Relaxed surfaces of Sr6Mg23Bi (Fm-3m)

Miller indices refer to the conventional cell with roughly a = 15.1 Å. A slab's termination, or an adsorbate's site, needn't be the most stable one. Unless it was free, the lattice is the bulk crystal's, which may come from another functional.

A (100) slab (2 Bi, 46 Mg and 12 Sr atoms), relaxed in r2SCAN with the first 25 atoms held:
60
Lattice="10.64 0 0 0 10.64 0 0 0 28.5911" pbc="T T F"
Mg 5.32 2.695 11.511
Mg 2.695 5.32 11.511
Mg 7.945 5.32 11.511
Mg 5.32 7.945 11.511
Bi 0 0 13.368
Mg 5.32 0 13.368
Sr 2.281 2.281 13.368
Sr 8.359 2.281 13.368
Mg 0 5.32 13.368
Mg 5.32 5.32 13.368
Sr 2.281 8.359 13.368
Sr 8.359 8.359 13.368
Mg 5.32 2.695 15.224
Mg 2.695 5.32 15.224
Mg 7.945 5.32 15.224
Mg 5.32 7.945 15.224
Mg 3.732 0 16.007
Mg 6.908 0 16.007
Mg 0 3.732 16.007
Mg 0 6.908 16.007
Sr 0 0 16.594
Mg 2.66 2.66 17.129
Mg 7.98 2.66 17.129
Mg 2.66 7.98 17.129
Mg 7.98 7.98 17.129
Mg 2.455 0 7.939
Mg 8.185 0 7.939
Mg 0 2.455 7.939
Mg 0 8.185 7.939
Mg 5.32 1.538 8.51
Mg 1.538 5.32 8.51
Mg 9.102 5.32 8.51
Mg 5.32 9.102 8.51
Sr 5.32 5.32 8.992
Mg 2.697 2.697 9.589
Mg 7.943 2.697 9.589
Mg 2.697 7.943 9.589
Mg 7.943 7.943 9.589
Sr 0 0 10.265
Mg 3.722 0 10.765
Mg 6.918 0 10.765
Mg 0 3.722 10.765
Mg 0 6.918 10.765
Sr 5.32 5.32 17.956
Mg 5.32 1.619 18.21
Mg 1.619 5.32 18.21
Mg 9.021 5.32 18.21
Mg 5.32 9.021 18.21
Mg 2.664 0 18.95
Mg 7.976 0 18.95
Mg 0 2.664 18.95
Mg 0 7.976 18.95
Mg 0 0 20.449
Mg 5.32 0 20.715
Mg 0 5.32 20.715
Sr 3.025 3.025 20.903
Sr 7.615 3.025 20.903
Sr 3.025 7.615 20.903
Sr 7.615 7.615 20.903
Bi 5.32 5.32 21.478

A (100) slab (2 Bi, 46 Mg and 12 Sr atoms), relaxed in r2SCAN with the first 26 atoms held:
60
Lattice="10.64 0 0 0 10.64 0 0 0 30.4472" pbc="T T F"
Bi 0 0 13.368
Mg 5.32 0 13.368
Sr 2.281 2.281 13.368
Sr 8.359 2.281 13.368
Mg 0 5.32 13.368
Mg 5.32 5.32 13.368
Sr 2.281 8.359 13.368
Sr 8.359 8.359 13.368
Mg 5.32 2.695 15.224
Mg 2.695 5.32 15.224
Mg 7.945 5.32 15.224
Mg 5.32 7.945 15.224
Mg 3.732 0 16.007
Mg 6.908 0 16.007
Mg 0 3.732 16.007
Mg 0 6.908 16.007
Sr 0 0 16.594
Mg 2.66 2.66 17.129
Mg 7.98 2.66 17.129
Mg 2.66 7.98 17.129
Mg 7.98 7.98 17.129
Sr 5.32 5.32 17.665
Mg 5.32 1.588 18.252
Mg 1.588 5.32 18.252
Mg 9.052 5.32 18.252
Mg 5.32 9.052 18.252
Mg 10.403 8.037 7.948
Mg 8.037 10.403 7.948
Mg 5.378 1.546 8.529
Mg 1.546 5.378 8.529
Mg 9.066 5.295 8.586
Mg 5.295 9.066 8.586
Sr 5.323 5.323 8.964
Mg 7.972 2.666 9.596
Mg 2.666 7.972 9.596
Mg 2.811 2.811 9.691
Mg 7.881 7.881 9.703
Sr 0.145 0.145 10.1
Mg 3.744 0.042 10.729
Mg 0.042 3.744 10.729
Mg 6.958 0.003 10.81
Mg 0.003 6.958 10.81
Mg 5.363 2.735 11.534
Mg 7.897 5.292 11.534
Mg 2.735 5.363 11.534
Mg 5.292 7.897 11.534
Mg 2.616 0.017 18.98
Mg 7.927 0.035 18.953
Mg 0.017 2.616 18.98
Mg 0.035 7.927 18.953
Mg 10.505 10.505 20.562
Mg 5.211 0.027 20.841
Sr 3.281 3.281 20.79
Mg 0.027 5.211 20.841
Sr 7.571 3.03 20.903
Sr 3.03 7.571 20.903
Sr 7.767 7.767 20.948
Bi 5.528 5.528 21.249
Mg 2.414 0.254 22.179
Mg 0.254 2.414 22.179

A (111) slab (2 Bi, 46 Mg and 12 Sr atoms), relaxed in r2SCAN with the first 24 atoms held:
60
Lattice="10.64 0 0 -5.32 9.2145 0 0 0 31.3655" pbc="T T F"
Mg 0 0 11.986
Mg 0 3.072 13.115
Bi 5.32 3.072 13.115
Mg -2.66 7.679 13.115
Mg 2.66 7.679 13.115
Mg 0 6.143 14.244
Mg 1.588 0.917 14.639
Mg 9.052 0.917 14.639
Mg 5.32 7.381 14.639
Sr 5.32 0.437 14.978
Sr 3.039 4.389 14.978
Sr 7.601 4.389 14.978
Mg 0 3.112 16.388
Mg -2.625 7.658 16.388
Mg 2.625 7.658 16.388
Mg 0 0 17.232
Mg 2.66 1.536 17.459
Mg 7.98 1.536 17.459
Mg 0 6.143 17.459
Mg 5.32 6.143 17.459
Mg 5.32 3.072 17.686
Mg -2.625 4.628 18.531
Mg 2.625 4.628 18.531
Mg 0 9.174 18.531
Mg 2.54 1.466 7.986
Mg 8.1 1.466 7.986
Mg 5.32 6.282 7.986
Mg 5.32 3.072 8.398
Mg 5.32 0.039 8.749
Mg 2.694 4.588 8.749
Mg 7.946 4.588 8.749
Mg 0 6.143 8.933
Mg 0 0 9.022
Mg 0 3.049 9.649
Mg -2.679 7.69 9.649
Mg 2.679 7.69 9.649
Sr 3.033 1.751 11.264
Sr 7.607 1.751 11.264
Sr 5.32 5.712 11.264
Mg -1.578 5.232 11.539
Mg 1.578 5.232 11.539
Mg 0 7.965 11.539
Sr 0 2.539 20.058
Sr -3.121 7.945 20.058
Sr 3.121 7.945 20.058
Mg 3.706 2.14 20.225
Mg 6.934 2.14 20.225
Mg 5.32 4.935 20.225
Mg 0 6.143 20.547
Mg -2.652 4.612 21.762
Mg 2.652 4.612 21.762
Mg 0 9.205 21.762
Bi 0 0 22.318
Mg 5.32 3.072 22.619
Mg 0 4.339 23.267
Mg -1.562 7.045 23.267
Mg 1.562 7.045 23.267
Sr 2.519 1.454 23.683
Sr 8.121 1.454 23.683
Sr 5.32 6.306 23.683

A (110) slab (2 Bi, 46 Mg and 12 Sr atoms), relaxed in r2SCAN with the first 28 atoms held:
60
Lattice="10.64 0 0 0 15.0472 0 0 0 24.4523" pbc="T T F"
Sr 2.281 7.524 9.981
Sr 8.359 7.524 9.981
Mg 0 1.856 10.325
Mg 0 13.191 10.325
Mg 2.66 3.762 10.36
Mg 7.98 3.762 10.36
Mg 5.32 5.668 10.395
Mg 5.32 9.38 10.395
Mg 2.66 11.285 10.36
Mg 7.98 11.285 10.36
Sr 3.039 0 10.739
Sr 7.601 0 10.739
Mg 0 4.884 11.432
Mg 0 10.163 11.432
Mg 0 0 13.02
Bi 5.32 0 13.02
Mg 1.588 2.639 13.02
Mg 9.052 2.639 13.02
Sr 5.32 3.226 13.02
Mg 2.695 5.668 13.02
Mg 7.945 5.668 13.02
Mg 0 7.524 13.02
Mg 5.32 7.524 13.02
Mg 2.695 9.38 13.02
Mg 7.945 9.38 13.02
Sr 5.32 11.821 13.02
Mg 1.588 12.408 13.02
Mg 9.052 12.408 13.02
Bi 0 7.524 7.482
Sr 0 4.314 7.672
Mg 3.734 4.835 7.701
Mg 6.906 4.835 7.701
Mg 3.734 10.213 7.701
Mg 6.906 10.213 7.701
Sr 0 10.734 7.672
Mg 5.32 0 7.848
Mg 5.32 7.524 7.823
Mg 0 0 7.909
Mg 2.633 1.774 7.857
Mg 8.007 1.774 7.857
Mg 2.633 13.273 7.857
Mg 8.007 13.273 7.857
Mg 5.32 2.639 9.268
Mg 5.32 12.408 9.268
Mg 0 4.915 14.652
Mg 0 10.132 14.652
Sr 3.077 0 15.393
Sr 7.563 0 15.393
Mg 5.32 5.766 15.5
Mg 5.32 9.281 15.5
Mg 0 1.871 15.595
Mg 2.677 3.829 15.634
Mg 7.963 3.829 15.634
Mg 2.677 11.218 15.634
Mg 7.963 11.218 15.634
Mg 0 13.176 15.595
Sr 2.291 7.524 16.035
Sr 8.349 7.524 16.035
Mg 5.32 2.77 16.617
Mg 5.32 12.277 16.617

A (311) slab (3 Bi, 69 Mg and 18 Sr atoms), relaxed in r2SCAN with the first 30 atoms held:
90
Lattice="10.64 0 0 -5.32 17.6444 0 0 0 28.3647" pbc="T T F"
Sr 0 14.208 12.237
Mg 5.32 11.186 12.327
Mg -3.732 13.958 12.768
Mg 3.732 13.958 12.768
Mg 0 8.02 12.887
Mg 5.32 8.02 12.887
Mg -2.66 16.842 12.887
Mg 2.66 16.842 12.887
Mg 3.732 2.083 13.005
Mg 6.908 2.083 13.005
Mg 5.32 4.854 13.446
Sr 0 1.832 13.536
Sr -2.281 10.769 14.182
Sr 2.281 10.769 14.182
Mg 0 17.334 14.359
Mg 0 5.459 14.597
Mg 2.695 7.229 14.566
Mg 7.945 7.229 14.566
Mg 5.32 16.062 14.625
Mg 2.66 4.01 15.155
Mg 7.98 4.01 15.155
Bi 0 12.832 15.155
Mg 5.32 12.832 15.155
Mg 2.625 0.791 15.745
Mg 8.015 0.791 15.745
Mg 5.32 2.561 15.713
Mg 5.32 9.603 15.685
Mg 0 8.331 15.951
Sr -2.281 14.896 16.128
Sr 2.281 14.896 16.128
Sr 0.002 4.954 7.66
Mg 5.323 1.624 8.036
Mg 3.705 4.313 8.286
Mg 6.944 4.307 8.284
Mg 2.779 7.208 8.527
Mg 7.861 7.205 8.527
Mg -1.576 10.024 8.514
Mg 1.572 10.026 8.513
Mg 5.322 15.844 8.498
Mg 0.002 16.16 8.735
Sr 5.319 9.866 8.929
Mg -0.004 12.894 9.06
Sr 2.313 0.955 9.608
Sr 8.327 0.951 9.607
Mg 0.001 7.717 9.841
Mg -2.626 15.038 9.988
Mg 2.629 15.037 9.989
Mg 5.32 13.356 10.125
Mg 5.319 6.438 10.219
Bi -0.003 3.111 10.301
Mg -2.682 11.951 10.624
Mg 2.68 11.952 10.628
Mg 5.319 3.226 10.673
Mg -0.002 10.573 11.19
Mg 5.319 0.063 11.276
Mg 2.74 8.769 11.253
Mg 7.894 8.771 11.251
Mg 5.321 16.298 11.432
Sr 2.22 5.204 11.564
Sr 8.419 5.204 11.568
Mg 0.004 3.156 16.809
Sr 5.321 6.06 17.044
Mg 5.323 17.61 17.18
Mg -1.572 5.952 17.279
Mg 1.574 5.952 17.282
Mg 5.321 0.035 17.381
Mg 2.69 8.786 17.424
Mg 7.952 8.788 17.421
Mg 3.766 11.738 17.532
Mg 6.874 11.738 17.532
Sr -0.001 11.552 18.1
Mg 5.318 14.605 18.134
Sr 3.046 2.845 18.679
Sr 7.597 2.845 18.681
Mg 5.319 9.267 18.959
Mg -2.783 16.927 19.051
Mg 2.788 16.924 19.055
Mg -0.001 8.142 19.153
Mg 0.003 15.27 19.291
Mg 0.003 4.756 19.591
Mg -2.691 13.698 19.639
Mg 2.69 13.698 19.638
Mg 0.002 1.393 19.796
Mg -2.658 10.429 20.087
Mg 2.66 10.432 20.087
Mg 5.318 12.144 20.248
Mg 5.321 0.652 20.351
Bi 5.322 4.375 20.488
Sr 3.039 6.743 20.57
Sr 7.603 6.743 20.569
